Relaxed structures from a DFT study of interstitial H in amorphous In-Zn oxide (In:Zn = 1:1)

They can include metastable forms and reference structures, such as a clean host or a free molecule. Learned potentials proposed many of the starting structures, and made any amorphous part.

A periodic cell (HIn36O90Zn36, charge +1), relaxed in r2SCAN:
163
Lattice="12.8171 0 0 0 12.8171 0 0 0 12.8171" pbc="T T T"
O 6.674 0.622 0.041
O 12.765 1.108 0.075
In 1.879 2.159 0.213
O 1.278 6.081 0.194
O 11.263 6.107 0.258
O 12.803 8.92 0.35
O 4.568 10.491 0.431
O 3.971 2.594 0.599
O 9.798 3.33 0.726
In 8.014 2.166 0.774
O 7.182 9.125 0.843
Zn 11.47 10.162 0.858
O 1.121 11.316 0.928
In 6.369 11.532 0.959
In 5.398 4.456 1.125
Zn 12.756 7.117 1.122
In 3.152 11.916 1.161
Zn 9.576 12.245 1.206
O 3.023 8.043 1.294
In 5.088 8.489 1.34
Zn 2.455 4.959 1.36
O 6.345 6.376 1.401
Zn 1.581 9.382 1.449
O 1.105 3.603 1.646
In 10.008 5.1 1.695
O 11.325 11.893 1.886
In 0.282 0.193 2.133
O 2.31 0.868 2.093
O 8.124 11.355 2.139
O 6.274 2.798 2.222
O 4.946 12.53 2.3
In 4.34 1.797 2.502
O 9.211 6.977 2.481
In 8.402 9.13 2.51
O 10.518 9.395 2.48
O 3.915 4.684 2.64
O 8.695 1.436 2.841
O 0.191 7.773 2.923
O 2.685 10.36 2.863
H 3.483 9.823 3.02
Zn 7.429 6.174 3.07
O 5.444 9.525 3.124
O 8.441 4.483 3.264
O 11.387 5 3.313
O 12.245 1.656 3.478
In 0.257 3.712 3.524
In 11.045 7.651 3.613
Zn 7.479 2.801 3.74
Zn 8.148 12.591 3.698
In 11.249 10.95 3.783
Zn 10.347 1.562 3.912
Zn 5.167 11.347 3.876
Zn 1.626 7.476 4.102
O 0.33 11.83 4.069
O 4.002 2.093 4.459
O 1.699 5.446 4.531
In 3.961 5.509 4.476
O 6.082 6.472 4.476
O 8.234 8.9 4.545
Zn 5.378 8.316 4.596
Zn 1.947 10.9 4.647
O 9.968 12.413 4.591
In 9.814 4.872 4.849
O 3.482 7.566 4.834
O 6.772 11.983 4.854
Zn 0.144 0.743 5.163
O 11.166 9.463 5.232
Zn 3.483 0.525 5.323
O 3.792 11.446 5.285
O 10.134 2.864 5.428
O 10.417 6.763 5.351
O 1.311 9.173 5.45
O 6.924 2.088 5.519
O 0.343 3.199 5.583
Zn 7.38 10.293 5.605
Zn 5.116 2.743 5.883
O 1.76 0.487 6.091
O 4.788 4.624 6.221
O 5.775 9.34 6.175
O 8.209 4.795 6.255
In 9.442 8.404 6.288
Zn 6.906 0.257 6.528
In 1.172 4.898 6.504
In 6.651 6.065 6.486
In 2.763 8.318 6.726
In 10.153 12.094 6.686
O 11.779 0.587 6.798
In 8.407 2.839 6.849
In 12.524 9.462 6.827
O 8.843 10.459 6.948
In 11.669 2.731 7.037
Zn 4.753 10.996 6.958
O 8.731 0.699 7.289
O 4.309 1.532 7.271
O 2.288 6.427 7.492
O 7.918 7.518 7.473
In 2.222 1.587 7.748
O 11.04 8.22 7.739
O 12.295 4.83 7.774
O 6.26 11.798 7.833
Zn 5.698 8.654 7.935
O 2.276 3.74 8.022
O 5.287 6.674 7.959
O 3.748 9.617 7.958
O 11.575 11.005 8.066
In 3.927 5.072 8.188
O 10.04 3.062 8.297
O 1.117 8.86 8.267
O 0.263 2.026 8.592
O 7.213 2.601 8.678
Zn 7.834 10.947 8.652
Zn 5.339 1.995 8.81
In 11.718 6.616 8.853
O 1.981 12.662 9.003
In 12.589 12.733 8.972
Zn 10.745 9.604 9.247
In 9.095 1.43 9.331
Zn 1.824 7.169 9.412
In 2.186 10.346 9.38
In 0.679 3.809 9.609
In 8.202 7.431 9.552
O 4.912 3.813 9.672
O 8.859 9.558 9.713
O 9.93 6.072 9.817
O 6.231 8.637 9.756
Zn 10.147 4.171 9.953
O 8.388 12.397 9.986
O 0.456 5.91 10.105
O 3.445 6.167 10.119
Zn 5.262 6.878 10.096
O 11.016 0.652 10.227
O 3.841 11.054 10.326
Zn 3.415 0.09 10.442
In 7.026 3.871 10.412
O 5.167 0.99 10.479
O 11.544 8.274 10.464
O 0.382 11.075 10.531
O 6.933 5.947 10.568
O 8.937 2.925 10.847
O 2.099 8.572 10.846
Zn 6.737 12.738 10.914
O 11.804 3.739 11.037
Zn 3.593 4.282 11.076
O 1.933 3.324 11.231
In 5.079 9.78 11.202
Zn 9.947 12.215 11.234
Zn 0.246 9.16 11.262
Zn 10.49 7.077 11.609
O 6.766 10.943 11.677
O 8.632 7.615 11.755
In 8.377 9.656 11.831
Zn 12.755 5.162 11.999
Zn 0.793 12.231 12.016
O 5.077 7.846 12.062
O 2.607 0.283 12.175
Zn 5.245 1.856 12.226
In 10.999 2.145 12.173
In 2.963 7.128 12.186
O 6.568 3.433 12.408
Zn 6.985 6.854 12.46
O 10.018 10.742 12.458
O 9.498 0.763 12.687
O 3.882 5.257 12.719

A periodic cell (HIn36O90Zn36, charge +1), relaxed in HSE06:
163
Lattice="12.8171 0 0 0 12.8171 0 0 0 12.8171" pbc="T T T"
O 6.693 0.63 0.044
O 12.769 1.123 0.089
In 1.883 2.161 0.228
O 1.287 6.087 0.199
O 11.259 6.106 0.256
O 12.8 8.931 0.36
O 4.585 10.518 0.419
O 3.971 2.59 0.613
O 9.783 3.351 0.716
In 8.016 2.18 0.774
O 7.192 9.125 0.849
Zn 11.452 10.159 0.864
O 1.142 11.33 0.919
In 6.375 11.549 0.948
In 5.395 4.462 1.129
Zn 12.759 7.122 1.121
In 3.162 11.933 1.151
Zn 9.594 12.25 1.204
O 3.041 8.071 1.252
In 5.092 8.518 1.32
Zn 2.461 4.962 1.371
O 6.357 6.362 1.391
Zn 1.613 9.407 1.394
O 1.13 3.594 1.681
In 10.02 5.101 1.708
O 11.338 11.89 1.895
In 0.292 0.185 2.137
O 2.312 0.86 2.088
O 8.12 11.364 2.119
O 6.278 2.806 2.211
O 4.951 12.532 2.285
In 4.36 1.786 2.495
O 9.225 6.98 2.474
In 8.4 9.144 2.51
O 10.503 9.416 2.492
O 3.935 4.738 2.648
O 8.7 1.44 2.841
O 2.699 10.361 2.84
O 0.143 7.706 2.947
H 3.5 9.833 2.99
Zn 7.426 6.175 3.065
O 5.412 9.513 3.117
O 8.444 4.494 3.272
O 11.366 4.924 3.321
O 12.251 1.635 3.485
In 0.244 3.684 3.532
In 11.011 7.677 3.62
Zn 7.483 2.805 3.735
Zn 8.163 12.583 3.69
In 11.254 10.955 3.79
Zn 10.348 1.566 3.925
Zn 5.171 11.346 3.868
Zn 1.584 7.447 4.132
O 0.334 11.817 4.07
O 4.038 2.069 4.441
In 3.956 5.521 4.492
O 6.088 6.481 4.494
O 8.257 8.919 4.536
O 1.709 5.441 4.571
Zn 5.352 8.315 4.598
Zn 1.955 10.866 4.621
O 9.979 12.406 4.6
O 6.784 11.972 4.842
In 9.808 4.866 4.853
O 3.466 7.562 4.853
Zn 0.139 0.718 5.173
O 11.17 9.465 5.23
Zn 3.467 0.533 5.331
O 10.388 6.764 5.33
O 3.786 11.455 5.27
O 10.127 2.867 5.442
O 6.929 2.098 5.527
O 1.295 9.161 5.456
O 0.321 3.215 5.587
Zn 7.382 10.287 5.62
Zn 5.11 2.743 5.884
O 1.757 0.531 6.101
O 4.77 4.626 6.218
O 5.783 9.326 6.177
O 8.204 4.787 6.257
In 9.443 8.402 6.287
Zn 6.922 0.255 6.512
In 1.169 4.887 6.522
In 6.667 6.068 6.485
In 2.732 8.308 6.73
In 10.153 12.101 6.691
O 11.772 0.588 6.808
In 12.515 9.461 6.827
In 8.405 2.841 6.857
O 8.863 10.46 6.947
Zn 4.751 10.977 6.935
In 11.667 2.729 7.039
O 8.739 0.7 7.296
O 4.293 1.558 7.289
O 2.288 6.423 7.503
O 7.944 7.502 7.474
O 11.052 8.204 7.725
In 2.218 1.596 7.761
O 12.29 4.837 7.772
O 6.265 11.783 7.801
Zn 5.647 8.632 7.936
O 3.733 9.602 7.939
O 2.268 3.747 8.04
O 5.311 6.642 7.962
O 11.582 11.004 8.055
In 3.929 5.068 8.184
O 10.042 3.058 8.292
O 1.114 8.872 8.255
O 0.261 2.033 8.591
Zn 7.844 10.963 8.644
O 7.214 2.609 8.682
Zn 5.338 2.003 8.825
In 11.702 6.604 8.851
O 1.967 12.669 9.003
In 12.588 12.733 8.964
Zn 10.741 9.586 9.23
In 9.102 1.44 9.331
Zn 1.821 7.145 9.418
In 2.175 10.325 9.387
In 8.193 7.439 9.547
In 0.671 3.795 9.622
O 4.912 3.823 9.676
O 6.222 8.633 9.749
O 8.856 9.561 9.714
O 9.923 6.071 9.812
Zn 10.151 4.165 9.955
O 8.384 12.42 9.985
O 0.437 5.892 10.094
O 3.453 6.163 10.121
Zn 5.275 6.863 10.098
O 11.02 0.646 10.21
O 3.822 11.02 10.329
Zn 3.416 0.064 10.443
In 7.022 3.874 10.414
O 5.159 0.985 10.487
O 11.541 8.262 10.455
O 0.396 11.072 10.533
O 6.949 5.943 10.565
O 8.922 2.932 10.832
O 2.084 8.546 10.842
Zn 6.741 12.747 10.923
O 11.802 3.728 11.049
Zn 3.578 4.288 11.075
O 1.917 3.329 11.248
In 5.096 9.784 11.194
Zn 9.937 12.24 11.237
Zn 0.236 9.151 11.263
Zn 10.475 7.067 11.601
O 8.625 7.635 11.74
O 6.773 10.942 11.677
In 8.383 9.664 11.826
Zn 12.757 5.175 11.997
Zn 0.808 12.243 12.013
O 5.082 7.862 12.059
O 2.617 0.296 12.178
Zn 5.254 1.861 12.233
In 11.009 2.159 12.2
In 2.972 7.121 12.184
O 6.564 3.436 12.405
Zn 6.99 6.862 12.458
O 10.009 10.752 12.453
O 9.516 0.785 12.696
O 3.886 5.255 12.72

A periodic cell (In36O90Zn36), relaxed in r2SCAN:
162
Lattice="12.8171 0 0 0 12.8171 0 0 0 12.8171" pbc="T T T"
O 6.655 0.531 0.053
O 12.744 1.147 0.071
Zn 6.853 7.339 0.13
In 1.889 2.154 0.196
O 1.257 6.019 0.206
O 11.215 6.127 0.264
O 12.691 8.92 0.346
O 4.481 10.412 0.529
O 3.993 2.555 0.578
In 7.99 2.141 0.705
O 9.767 3.333 0.71
O 7.354 9.126 0.805
Zn 11.375 10.177 0.863
O 1.006 11.353 0.927
In 5.441 4.386 1.021
In 6.35 11.403 0.992
Zn 12.768 7.11 1.105
In 3.071 11.899 1.206
Zn 9.539 12.304 1.236
O 6.826 5.886 1.302
Zn 2.487 4.946 1.378
O 2.703 7.931 1.36
Zn 1.297 9.444 1.616
O 1.148 3.583 1.671
In 9.943 5.108 1.685
O 11.279 11.912 1.925
In 0.25 0.209 2.127
O 2.291 0.878 2.095
O 6.338 2.732 2.153
In 4.185 8.98 2.181
O 8.122 11.358 2.165
O 4.934 12.484 2.302
In 4.392 1.747 2.461
O 10.497 9.405 2.54
O 4.014 4.726 2.585
O 9.227 6.988 2.55
In 8.381 9.169 2.575
O 8.749 1.383 2.812
O 2.682 10.335 2.786
O 0.205 7.857 2.907
Zn 7.496 6.051 3.092
O 5.817 9.662 3.157
O 8.543 4.4 3.338
O 11.408 5.058 3.277
O 12.251 1.639 3.511
In 0.226 3.698 3.491
In 11.07 7.615 3.593
Zn 7.521 2.746 3.697
Zn 8.169 12.579 3.719
In 11.279 10.936 3.812
Zn 10.35 1.543 3.936
Zn 5.169 11.409 3.95
Zn 1.662 7.503 4.097
O 0.373 11.779 4.093
O 4.08 2.087 4.408
In 4.078 5.588 4.41
O 6.213 6.44 4.486
O 3.681 7.702 4.452
O 1.847 5.553 4.556
Zn 5.992 8.357 4.609
O 8.118 8.929 4.629
Zn 2.018 10.756 4.577
O 9.992 12.391 4.626
In 9.884 4.872 4.891
O 6.782 12.062 4.892
Zn 0.137 0.653 5.168
Zn 3.453 0.56 5.288
O 11.232 9.449 5.269
O 3.765 11.491 5.294
O 10.171 2.854 5.439
O 10.436 6.783 5.36
O 6.968 2.12 5.507
O 0.276 3.391 5.547
O 1.472 9.046 5.521
Zn 7.365 10.434 5.748
Zn 5.138 2.741 5.862
O 1.762 0.726 6.062
O 4.856 4.622 6.199
O 5.707 9.436 6.19
In 9.467 8.428 6.29
O 8.297 4.829 6.351
In 1.188 5.002 6.498
In 6.664 6.003 6.545
In 3.258 8.211 6.527
Zn 6.908 0.324 6.567
In 10.209 12.081 6.714
O 11.813 0.604 6.812
In 8.45 2.835 6.846
In 12.633 9.351 6.847
In 11.726 2.756 7.04
O 8.877 10.464 6.977
Zn 4.676 11.054 7.042
O 4.341 1.505 7.231
O 8.767 0.674 7.29
O 2.295 6.537 7.432
O 4.992 6.965 7.434
O 7.833 7.617 7.423
In 2.271 1.655 7.786
O 12.334 4.88 7.832
O 11.015 8.216 7.753
O 3.511 9.75 7.85
O 6.281 11.79 7.814
Zn 5.964 8.659 7.906
O 2.302 3.816 7.988
O 11.628 10.998 8.04
In 3.969 5.164 8.15
O 10.074 3.037 8.284
O 0.876 8.796 8.541
O 0.294 2.063 8.599
O 7.221 2.5 8.639
Zn 7.851 10.965 8.676
Zn 5.33 1.94 8.804
In 11.795 6.7 8.931
O 1.997 12.685 8.983
In 12.619 12.746 8.956
Zn 10.789 9.621 9.238
In 9.101 1.406 9.328
Zn 1.901 7.224 9.373
In 2.137 10.312 9.372
In 8.236 7.384 9.501
O 4.869 3.759 9.584
In 0.704 3.863 9.598
O 6.859 5.795 9.66
O 8.872 9.539 9.675
O 9.976 6.08 9.816
O 6.185 8.611 9.764
Zn 10.169 4.182 9.895
O 3.526 6.174 10.041
O 8.379 12.378 10.017
O 0.53 5.951 10.147
O 11.023 0.642 10.204
In 7.028 3.851 10.3
Zn 5.346 6.86 10.264
O 5.146 0.904 10.446
O 3.8 10.973 10.369
Zn 3.39 0.017 10.453
O 11.467 8.293 10.54
O 0.368 11.086 10.534
O 8.959 2.937 10.805
O 2.134 8.546 10.934
Zn 6.709 12.653 10.941
O 11.812 3.761 11.017
Zn 3.599 4.266 11.005
O 1.964 3.27 11.185
Zn 9.975 12.215 11.237
Zn 0.249 9.127 11.261
In 4.988 9.681 11.31
Zn 10.359 7.069 11.638
O 8.442 7.521 11.666
O 6.692 10.859 11.693
In 8.382 9.626 11.761
Zn 12.707 5.199 11.983
Zn 0.748 12.249 12.009
O 5.072 7.734 12.084
O 2.587 0.253 12.189
Zn 5.229 1.769 12.182
In 10.982 2.182 12.15
In 2.975 7.102 12.243
O 6.532 3.329 12.258
O 9.974 10.754 12.449
O 9.501 0.773 12.662
O 3.871 5.21 12.675

A periodic cell (In36O90Zn36), relaxed in HSE06:
162
Lattice="12.8171 0 0 0 12.8171 0 0 0 12.8171" pbc="T T T"
O 6.676 0.564 0.029
O 12.744 1.158 0.086
Zn 6.867 7.352 0.121
In 1.885 2.16 0.208
O 1.269 6.025 0.216
O 11.223 6.12 0.26
O 12.684 8.931 0.361
O 4.51 10.491 0.482
O 3.987 2.556 0.589
In 7.992 2.17 0.693
O 9.757 3.355 0.698
O 7.364 9.139 0.803
Zn 11.343 10.166 0.87
O 1.028 11.365 0.921
In 5.439 4.405 1.035
In 6.37 11.469 0.957
Zn 12.77 7.113 1.11
In 3.076 11.934 1.198
Zn 9.557 12.325 1.247
O 6.784 5.923 1.317
O 2.728 7.965 1.335
Zn 2.492 4.942 1.392
Zn 1.32 9.458 1.587
O 1.159 3.574 1.697
In 9.967 5.106 1.699
O 11.291 11.905 1.932
In 4.229 9.047 2.038
In 0.257 0.194 2.126
O 2.286 0.879 2.093
O 6.344 2.742 2.138
O 8.111 11.377 2.143
O 4.947 12.499 2.283
In 4.407 1.754 2.455
O 9.254 6.978 2.532
O 10.47 9.425 2.548
O 4.021 4.75 2.603
In 8.354 9.186 2.579
O 8.757 1.385 2.813
O 2.721 10.344 2.75
O 0.179 7.818 2.929
Zn 7.5 6.072 3.091
O 5.795 9.626 3.155
O 8.537 4.415 3.339
O 11.394 4.977 3.284
O 12.25 1.605 3.513
In 0.197 3.644 3.491
In 11.041 7.655 3.602
Zn 7.527 2.753 3.689
Zn 8.18 12.578 3.714
In 11.28 10.934 3.815
Zn 5.185 11.406 3.929
Zn 10.349 1.539 3.955
Zn 1.641 7.495 4.138
O 0.38 11.752 4.083
O 4.12 2.059 4.396
In 4.064 5.575 4.438
O 6.204 6.447 4.486
Zn 2.046 10.731 4.548
O 1.862 5.566 4.609
O 3.685 7.677 4.578
Zn 5.751 8.331 4.62
O 8.181 8.922 4.611
O 10.004 12.379 4.633
In 9.874 4.867 4.886
O 6.802 12.036 4.884
Zn 0.14 0.611 5.173
Zn 3.453 0.562 5.299
O 10.423 6.775 5.339
O 11.242 9.443 5.262
O 3.779 11.493 5.274
O 10.164 2.86 5.448
O 6.981 2.116 5.509
O 0.261 3.391 5.545
O 1.461 9.05 5.528
Zn 7.391 10.381 5.697
Zn 5.146 2.731 5.865
O 1.764 0.756 6.053
O 4.848 4.613 6.202
O 5.747 9.432 6.198
O 8.279 4.822 6.339
In 9.466 8.412 6.289
In 1.186 4.974 6.513
In 6.664 6.012 6.516
Zn 6.938 0.297 6.555
In 3.176 8.187 6.603
In 10.208 12.078 6.716
O 11.809 0.595 6.812
In 8.444 2.84 6.849
In 12.622 9.355 6.843
In 11.721 2.744 7.034
O 8.89 10.46 6.967
Zn 4.701 11.028 7.011
O 4.32 1.526 7.244
O 8.783 0.678 7.293
O 7.85 7.591 7.436
O 2.283 6.5 7.471
O 5.004 6.925 7.461
O 11.032 8.194 7.735
In 2.258 1.653 7.783
O 12.331 4.871 7.826
O 6.28 11.797 7.82
Zn 5.949 8.625 7.904
O 3.543 9.734 7.865
O 2.295 3.805 8.005
O 11.632 10.993 8.03
In 3.967 5.147 8.158
O 10.074 3.037 8.274
O 0.921 8.806 8.489
O 0.285 2.062 8.59
O 7.222 2.511 8.639
Zn 7.865 10.977 8.658
Zn 5.328 1.95 8.808
In 11.771 6.671 8.918
O 1.98 12.693 8.978
In 12.615 12.739 8.951
Zn 10.781 9.596 9.219
In 9.113 1.418 9.32
Zn 1.876 7.196 9.399
In 2.14 10.292 9.373
In 8.227 7.384 9.514
In 0.692 3.843 9.603
O 4.87 3.77 9.593
O 8.869 9.539 9.676
O 6.875 5.805 9.76
O 9.967 6.074 9.813
O 6.182 8.609 9.767
Zn 10.171 4.171 9.902
O 8.381 12.403 10.004
O 0.499 5.925 10.136
O 3.526 6.166 10.052
O 11.027 0.635 10.186
In 7.025 3.849 10.304
Zn 5.337 6.864 10.281
O 3.771 10.955 10.389
Zn 3.383 0.005 10.451
O 5.13 0.911 10.45
O 11.479 8.276 10.519
O 0.384 11.084 10.531
O 8.943 2.937 10.792
O 2.107 8.519 10.931
Zn 6.707 12.673 10.915
O 11.809 3.746 11.028
Zn 3.584 4.278 11.014
O 1.942 3.29 11.207
Zn 9.955 12.245 11.24
Zn 0.237 9.13 11.27
In 5.022 9.701 11.281
Zn 10.366 7.063 11.63
O 8.459 7.55 11.668
O 6.712 10.877 11.68
In 8.391 9.64 11.76
Zn 12.718 5.203 11.984
Zn 0.762 12.255 12.006
O 5.057 7.78 12.099
O 2.587 0.275 12.189
Zn 5.235 1.793 12.182
In 10.992 2.192 12.175
In 2.976 7.101 12.243
O 6.53 3.35 12.263
O 9.972 10.766 12.437
O 9.515 0.797 12.673
O 3.879 5.22 12.685

A periodic cell (HIn36O90Zn36, charge +1), relaxed in r2SCAN:
163
Lattice="12.8171 0 0 0 12.8171 0 0 0 12.8171" pbc="T T T"
O 6.624 0.566 0.035
O 0.029 1.154 0.133
Zn 6.874 7.324 0.147
O 1.283 5.984 0.203
In 1.98 2.176 0.251
In 8.016 2.269 0.29
O 11.233 6.133 0.276
O 12.669 8.937 0.38
O 4.46 10.403 0.535
O 9.819 3.328 0.642
O 4.064 2.499 0.672
O 7.348 9.131 0.842
In 5.476 4.447 0.948
Zn 11.319 10.203 0.888
In 6.395 11.342 1.001
O 1.01 11.361 0.992
Zn 0.01 7.11 1.081
O 7.016 5.795 1.227
O 2.704 7.953 1.266
In 3.085 11.874 1.3
Zn 2.531 4.977 1.392
Zn 9.481 12.65 1.546
In 9.893 5.094 1.639
Zn 1.299 9.425 1.612
O 1.26 3.556 1.732
O 11.228 11.926 1.946
O 6.632 2.856 1.997
In 0.199 0.217 2.161
In 4.169 8.897 2.219
O 8.129 11.365 2.236
O 2.27 0.758 2.339
O 5.007 12.408 2.322
In 4.957 1.665 2.358
O 4.128 5.041 2.466
O 9.193 7.025 2.463
In 8.424 9.182 2.598
O 10.554 9.364 2.621
O 2.686 10.28 2.811
O 8.821 1.258 2.884
O 0.267 7.842 2.91
O 11.445 5.176 3.143
Zn 7.546 6 3.088
O 5.745 9.674 3.207
O 8.712 4.435 3.418
In 11.094 7.425 3.407
O 12.267 1.699 3.543
In 0.259 3.786 3.507
Zn 7.733 2.762 3.64
In 11.237 10.928 3.837
Zn 8.11 12.531 3.881
Zn 10.386 1.475 4.035
Zn 5.091 11.382 4.046
O 4.203 2.258 4.127
Zn 1.67 7.393 4.122
O 0.324 11.799 4.134
Zn 2.739 1.03 4.241
In 4.118 5.507 4.421
O 3.644 7.631 4.409
O 1.865 5.395 4.534
O 6.262 6.404 4.466
Zn 1.856 10.625 4.519
Zn 6.069 8.316 4.589
O 8.094 8.961 4.655
O 9.965 12.368 4.687
In 10.14 4.825 4.982
O 3.397 11.916 4.959
O 6.668 12.031 5.01
Zn 0.047 0.586 5.231
O 10.513 6.862 5.291
O 7.006 2.074 5.425
O 10.12 2.747 5.492
O 12.454 3.981 5.498
O 1.433 8.993 5.537
O 11.136 9.847 5.596
O 1.619 1.543 5.679
Zn 5.114 2.561 5.772
Zn 7.229 10.388 5.852
H 3.555 12.048 5.905
O 4.925 4.513 6.153
O 5.535 9.369 6.156
In 9.498 8.448 6.273
O 8.442 4.811 6.394
In 1.114 5.074 6.524
In 6.734 5.889 6.496
In 3.394 8.305 6.465
Zn 6.896 0.277 6.668
In 10.234 11.917 6.744
In 8.437 2.777 6.822
O 11.821 0.538 6.867
In 12.636 9.311 6.927
O 8.763 10.41 7.035
In 11.704 2.731 7.073
O 4.358 1.427 7.203
O 8.784 0.579 7.326
O 5.041 6.91 7.342
O 2.332 6.604 7.351
O 7.866 7.569 7.396
In 2.303 1.662 7.612
O 3.246 9.998 7.67
O 10.998 8.168 7.8
Zn 6.119 8.537 7.792
O 2.288 3.84 7.894
O 12.364 4.867 7.996
In 3.971 5.165 8.043
O 6.355 11.804 8.05
Zn 4.757 10.939 8.249
O 11.613 11.001 8.218
O 10.061 2.983 8.338
O 0.335 2.066 8.539
O 7.205 2.444 8.591
O 0.816 8.722 8.633
Zn 5.298 1.925 8.77
Zn 7.941 10.928 8.781
O 1.992 12.72 8.887
In 11.841 6.696 9.021
In 12.608 12.784 9.007
In 9.091 1.355 9.342
Zn 1.949 7.208 9.338
Zn 10.8 9.584 9.327
In 2.047 10.297 9.39
O 4.862 3.766 9.471
In 8.343 7.312 9.471
In 0.753 3.845 9.607
O 6.857 5.842 9.571
O 5.986 8.746 9.656
O 8.866 9.439 9.697
O 10.014 6.021 9.882
Zn 10.176 4.113 9.952
O 3.554 6.18 9.977
O 3.912 11.007 10.128
O 8.413 12.357 10.119
In 6.983 3.882 10.161
O 0.621 5.95 10.212
Zn 5.356 6.933 10.178
O 11.056 0.679 10.31
Zn 3.298 0.045 10.441
O 5.093 0.874 10.405
O 11.5 8.253 10.596
O 0.447 11.108 10.593
O 8.837 2.901 10.837
Zn 3.624 4.255 10.914
O 2.217 8.612 10.941
Zn 6.67 12.627 10.931
O 11.85 3.726 11.029
O 2.047 3.16 11.149
Zn 0.276 9.103 11.316
Zn 10.001 12.203 11.342
In 4.913 9.682 11.353
Zn 10.34 7.079 11.692
O 8.418 7.499 11.652
O 6.662 10.833 11.697
In 8.366 9.604 11.774
Zn 12.692 5.21 11.984
Zn 5.157 1.775 12.099
O 6.406 3.371 12.099
O 5.112 7.707 12.056
Zn 0.793 12.243 12.085
In 11.101 2.125 12.173
In 3.001 7.059 12.195
O 2.658 0.234 12.267
O 10.066 10.604 12.317
O 3.87 5.155 12.595
O 9.557 0.769 12.706

A periodic cell (HIn36O90Zn36, charge +1), relaxed in HSE06:
163
Lattice="12.8171 0 0 0 12.8171 0 0 0 12.8171" pbc="T T T"
O 6.66 0.596 0.02
O 0.018 1.161 0.142
Zn 6.872 7.367 0.09
In 1.951 2.188 0.225
O 1.288 6.018 0.197
In 8.02 2.322 0.271
O 11.252 6.107 0.273
O 12.635 8.938 0.376
O 4.029 2.501 0.648
O 4.467 10.445 0.566
O 9.825 3.357 0.663
O 7.389 9.15 0.823
Zn 11.281 10.216 0.876
In 5.459 4.467 0.958
O 1.006 11.372 0.95
In 6.393 11.389 1
Zn 12.802 7.109 1.105
O 6.902 5.886 1.226
O 2.728 7.986 1.243
In 3.075 11.891 1.296
Zn 2.51 4.972 1.385
Zn 1.305 9.437 1.53
Zn 9.486 12.702 1.563
O 1.234 3.542 1.722
In 9.995 5.096 1.702
O 6.588 2.835 1.976
O 11.215 11.934 1.956
In 0.204 0.173 2.167
O 8.114 11.404 2.223
In 4.131 8.919 2.285
O 5.006 12.453 2.301
O 2.26 0.71 2.385
In 4.872 1.71 2.358
O 4.095 4.923 2.499
O 9.261 6.994 2.516
In 8.384 9.224 2.602
O 10.484 9.408 2.573
O 2.632 10.287 2.769
O 0.196 7.795 2.927
O 8.844 1.261 2.95
Zn 7.538 6.035 3.03
O 5.772 9.673 3.158
O 11.431 5.02 3.282
O 8.623 4.419 3.354
O 12.263 1.623 3.549
In 0.235 3.676 3.506
Zn 7.673 2.733 3.62
In 11.064 7.592 3.566
In 11.211 10.914 3.841
Zn 8.142 12.508 3.904
Zn 5.171 11.393 4.004
Zn 10.396 1.504 4.084
O 0.279 11.752 4.143
O 4.178 2.148 4.171
Zn 1.624 7.438 4.157
Zn 2.802 0.837 4.296
In 4.087 5.585 4.389
O 6.255 6.431 4.434
O 3.654 7.7 4.371
Zn 1.838 10.618 4.501
O 1.886 5.499 4.552
Zn 6.115 8.355 4.575
O 8.088 9.009 4.657
O 9.996 12.344 4.739
In 9.937 4.856 4.921
O 3.483 11.722 4.954
O 6.694 12.044 5.019
Zn 0.033 0.57 5.26
O 10.407 6.793 5.324
O 11.236 9.437 5.301
O 6.999 2.112 5.445
O 10.184 2.85 5.512
O 1.452 8.99 5.545
O 0.169 3.516 5.556
O 1.76 0.984 5.835
Zn 5.095 2.614 5.766
H 3.586 11.821 5.906
Zn 7.161 10.447 6.006
O 4.867 4.556 6.107
O 5.527 9.305 6.158
In 9.472 8.451 6.256
O 8.351 4.786 6.386
In 6.681 5.878 6.434
In 1.214 5.029 6.502
In 3.409 8.326 6.46
Zn 6.763 0.328 6.671
In 8.445 2.779 6.836
In 10.173 12.055 6.806
O 11.768 0.605 6.896
In 12.61 9.284 6.868
O 8.857 10.428 7.007
In 11.739 2.797 7.091
O 4.44 1.484 7.248
O 2.384 6.596 7.342
O 8.697 0.635 7.353
O 5.083 6.865 7.387
O 7.898 7.533 7.407
In 2.351 1.629 7.639
O 3.251 9.953 7.718
O 10.97 8.167 7.776
Zn 6.189 8.461 7.768
O 2.339 3.811 7.933
O 12.384 4.902 7.867
O 6.381 11.625 7.896
In 3.976 5.172 8.059
O 11.626 10.991 8.091
O 10.071 2.999 8.339
O 0.358 2.084 8.541
Zn 4.84 10.718 8.452
O 7.23 2.537 8.637
O 0.776 8.708 8.586
Zn 5.322 2.008 8.83
Zn 7.972 10.943 8.773
O 1.97 12.748 8.937
In 11.856 6.7 8.962
In 12.605 12.809 8.968
Zn 1.941 7.217 9.317
Zn 10.803 9.58 9.268
In 9.075 1.416 9.37
In 2.013 10.288 9.373
O 4.892 3.839 9.509
In 8.438 7.288 9.461
O 5.751 8.951 9.542
In 0.774 3.836 9.588
O 6.874 5.949 9.689
O 8.849 9.433 9.679
O 10.063 6.008 9.864
Zn 10.21 4.104 9.971
O 3.546 6.212 9.981
O 0.6 5.914 10.15
Zn 5.322 7.057 10.109
O 8.401 12.398 10.093
In 6.991 3.973 10.193
O 3.839 11.015 10.195
O 11.046 0.689 10.268
O 5.097 0.885 10.415
Zn 3.293 0.063 10.452
O 11.491 8.246 10.553
O 0.412 11.113 10.555
O 8.831 2.953 10.859
Zn 3.615 4.316 10.932
O 2.161 8.599 10.926
O 11.874 3.709 11.035
Zn 6.684 12.649 10.958
O 2.042 3.213 11.163
Zn 0.241 9.106 11.309
Zn 9.991 12.251 11.333
In 4.884 9.744 11.414
O 8.461 7.533 11.636
Zn 10.375 7.085 11.696
O 6.668 10.844 11.705
In 8.384 9.626 11.767
Zn 12.726 5.218 11.962
O 5.11 7.765 12
Zn 5.181 1.794 12.114
O 6.408 3.41 12.111
Zn 0.789 12.25 12.052
In 11.114 2.152 12.21
In 3.005 7.09 12.188
O 2.636 0.259 12.276
O 10.079 10.628 12.259
O 3.872 5.202 12.619
O 9.563 0.813 12.708
